Relaxed crystal structures

RbNb(AsO4)2 (C2/m), relaxed in r2SCAN:
{"group": "C2/m", "cell": {"a": 8.728, "b": 5.477, "c": 8.467, "beta": 94.3}, "sites": [["Rb", "2a", 0, 0, 0], ["Nb", "2c", 0, 0, 0.5], ["As", "4i", 0.3654, 0, 0.7043], ["O", "4i", 0.2198, 0, 0.5576], ["O", "4i", 0.3141, 0, 0.8848], ["O", "8j", 0.025, 0.2525, 0.3361]]}

RbV(AsO4)2 (C2/m), relaxed in r2SCAN:
{"group": "C2/m", "cell": {"a": 8.293, "b": 5.323, "c": 8.402, "beta": 95.35}, "sites": [["Rb", "2a", 0, 0, 0], ["V", "2c", 0, 0, 0.5], ["As", "4i", 0.3712, 0, 0.692], ["O", "4i", 0.2208, 0, 0.5374], ["O", "4i", 0.316, 0, 0.8727], ["O", "8j", 0.01, 0.2458, 0.341]]}

Rb3SbAs6 (R3), relaxed in r2SCAN:
{"group": "R3", "cell": {"a": 9.677, "c": 15.161}, "sites": [["Rb", "9b", 0.4089, -0.0025, 0], ["Sb", "3a", 0, 0, 0.1268], ["As", "9b", 0.236, 0.2325, 0.0403], ["As", "9b", 0.1498, 0.1515, 0.8939]]}

Rb3SbAs6 (R3m), relaxed in r2SCAN:
{"group": "R3m", "cell": {"a": 10.493, "c": 12.334}, "sites": [["Rb", "9b", 0.5042, 0.4958, 0], ["Sb", "3a", 0, 0, 0.1552], ["As", "9b", 0.1256, 0.8744, 0.0541], ["As", "9b", 0.0804, 0.9196, 0.8755]]}

Cs2RbAs7 (P1), relaxed in r2SCAN:
{"group": "P1", "cell": {"a": 7.25, "b": 7.414, "c": 7.385, "alpha": 86.48, "beta": 83.33, "gamma": 85.31}, "sites": [["Cs", "1a", 0.418, 0.582, 0], ["Cs", "1a", 0.025, 0.4893, 0.6212], ["Rb", "1a", 0.6363, 0.0717, 0.4474], ["As", "1a", 0.2064, 0.1237, 0.1697], ["As", "1a", 0.3066, 0.0783, 0.8472], ["As", "1a", 0.9431, 0.3441, 0.135], ["As", "1a", 0.0565, 0.8499, 0.2633], ["As", "1a", 0.0239, 0.9993, 0.7546], ["As", "1a", 0.7736, 0.1751, 0.9582], ["As", "1a", 0.8592, 0.8446, 0.0314]]}

Rb2NaAs7 (P1), relaxed in r2SCAN:
{"group": "P1", "cell": {"a": 7.635, "b": 7.551, "c": 7.911, "alpha": 60.68, "beta": 60.43, "gamma": 64.92}, "sites": [["Rb", "1a", 0.75, 0.75, 0.75], ["Rb", "1a", 0.4915, 0.448, 0.5789], ["Na", "1a", 0.3027, 0.2372, 0.2938], ["As", "1a", 1.0294, 0.2735, 0.0194], ["As", "1a", 0.7314, 0.1323, 0.2686], ["As", "1a", 0.3096, 0.9825, 0.0997], ["As", "1a", 0.0416, 0.2585, 0.7129], ["As", "1a", 0.8304, 0.8198, 0.2118], ["As", "1a", 0.2166, 0.718, 0.1078], ["As", "1a", 0.0602, 0.9028, 0.8313]]}

CsRbKAs7 (P1), relaxed in r2SCAN:
{"group": "P1", "cell": {"a": 7.629, "b": 8.279, "c": 8.464, "alpha": 54.44, "beta": 62.14, "gamma": 64.01}, "sites": [["Rb", "1a", 0.75, 0.75, 0.75], ["Cs", "1a", 0.5339, 0.4581, 0.5284], ["K", "1a", 0.2871, 0.222, 0.2851], ["As", "1a", 0.0915, 0.2735, 0.9628], ["As", "1a", 0.7844, 0.1852, 0.2339], ["As", "1a", 0.3364, 0.9513, 0.0683], ["As", "1a", 0.0275, 0.2976, 0.6946], ["As", "1a", 0.7905, 0.9006, 0.2302], ["As", "1a", 0.1627, 0.7455, 0.1159], ["As", "1a", 0.9595, 0.9754, 0.8658]]}

CsRbKAs7 (P1), relaxed in r2SCAN:
{"group": "P1", "cell": {"a": 7.126, "b": 7.449, "c": 7.197, "alpha": 83.05, "beta": 82.7, "gamma": 84.75}, "sites": [["Cs", "1a", 0.418, 0.582, 0], ["Rb", "1a", 0.0256, 0.4712, 0.6254], ["K", "1a", 0.6523, 0.0652, 0.4556], ["As", "1a", 0.2174, 0.111, 0.1752], ["As", "1a", 0.3104, 0.0782, 0.8415], ["As", "1a", 0.949, 0.3353, 0.1415], ["As", "1a", 0.0611, 0.8376, 0.2839], ["As", "1a", 0.0196, 1.0008, 0.7586], ["As", "1a", 0.77, 0.1741, 0.9695], ["As", "1a", 0.8551, 0.8411, 0.0515]]}

Rb3Sb3As4 (R3), relaxed in r2SCAN:
{"group": "R3", "cell": {"a": 9.624, "c": 18.562}, "sites": [["Rb", "9b", 0.4147, 0.0097, 0], ["As", "3a", 0, 0, 0.029], ["As", "9b", 0.2267, 0.2323, -0.026], ["Sb", "9b", 0.1691, 0.1789, 0.8392]]}

CsRbNaAs7 (P1), relaxed in r2SCAN:
{"group": "P1", "cell": {"a": 7.502, "b": 7.198, "c": 7.098, "alpha": 86.25, "beta": 69.66, "gamma": 86.26}, "sites": [["Cs", "1a", 0.43, 0.582, 0], ["Rb", "1a", 0.0759, 0.4663, 0.6483], ["Na", "1a", 0.699, 0.0873, 0.5464], ["As", "1a", 0.1599, 0.119, 0.2105], ["As", "1a", 0.3208, 0.0779, 0.854], ["As", "1a", 0.9025, 0.3317, 0.185], ["As", "1a", -0.0008, 0.8284, 0.3204], ["As", "1a", 0.0692, -0.0239, 0.764], ["As", "1a", 0.7734, 0.1464, 1.0011], ["As", "1a", 0.8528, 0.815, 0.074]]}
